Relaxed structures: Fm-3m Au(100) on I4/mmm ZrAl3(001)

2 cells of Au(100) on 1 of ZrAl3(001), with [010] along [010]; the film is strained by −2.9% and −2.9% in the plane and +4.4% along its normal. The learned potential PET-MAD placed the film on the substrate, for up to three pairs of terminations. DFT then relaxed up to 6 Å on each side of the interface, with the rest of the substrate held and the rest of the film rigid, and the same atoms of each slab alone.

The interface (Al12Au12Zr4), relaxed in r2SCAN+rVV10:
28
Lattice="3.994 0 0 0 3.994 0 0 0 40.96" pbc="T T F"
Al 1.994 1.998 6.731
Zr 3.993 3.992 6.904
Al 1.998 0.001 8.858
Al 0 1.996 8.858
Zr 0.004 3.992 10.875
Al 2 1.995 11.043
Al 1.997 0 13.133
Al 0 1.997 13.133
Al 0 0 15.275
Zr 1.997 1.997 15.387
Al 1.998 0 17.414
Al 0.001 1.997 17.414
Al 0.002 0 19.538
Zr 1.999 1.997 19.473
Al 1.999 0 21.641
Al 0.003 1.997 21.641
Au 0.003 0 23.39
Au 2 1.997 23.532
Au 2.01 0.001 25.706
Au 0.012 1.998 25.706
Au 0.02 0.002 27.868
Au 2.018 1.999 27.909
Au 2.018 0.001 30.067
Au 0.021 1.998 30.067
Au 2.014 1.993 32.227
Au 0.017 3.99 32.227
Au 0.018 1.993 34.383
Au 2.015 3.99 34.383

The strained slab of Fm-3m Au(100) alone (Au12), relaxed in r2SCAN+rVV10:
12
Lattice="3.994 0 0 0 3.994 0 0 0 24" pbc="T T F"
Au 0.027 0.001 6.641
Au 2.024 1.998 6.641
Au 2.024 0.001 8.763
Au 0.027 1.998 8.763
Au 0.027 0.001 10.926
Au 2.024 1.998 10.926
Au 2.025 0.001 13.071
Au 0.028 1.998 13.071
Au 2.021 1.993 15.231
Au 0.024 3.99 15.231
Au 0.025 1.993 17.387
Au 2.022 3.99 17.387

The interface (Al12Au12Zr4), relaxed in r2SCAN+rVV10:
28
Lattice="3.994 0 0 0 3.994 0 0 0 40.96" pbc="T T F"
Al 3.988 1.996 6.638
Al 1.994 3.993 6.64
Al 3.989 0 8.743
Zr 1.993 1.996 8.839
Al 1.994 0 10.873
Al 3.991 1.996 10.874
Zr 1.997 1.997 12.892
Al 0 0 13.004
Al 1.997 0 15.145
Al 0 1.997 15.145
Al 1.999 1.997 17.27
Zr 0.002 0 17.406
Al 2 0.001 19.42
Al 0.003 1.998 19.42
Zr 0.004 0.001 21.385
Al 2.001 1.998 21.604
Au 2.003 0.001 23.543
Au 0.006 1.998 23.543
Au 0.013 0.003 25.715
Au 2.01 2.001 25.817
Au 2.016 0.006 27.952
Au 0.019 2.003 27.952
Au 0.02 0.006 30.134
Au 2.017 2.003 30.134
Au 2.013 0.001 32.294
Au 0.016 1.998 32.294
Au 0.017 0.001 34.45
Au 2.014 1.998 34.45
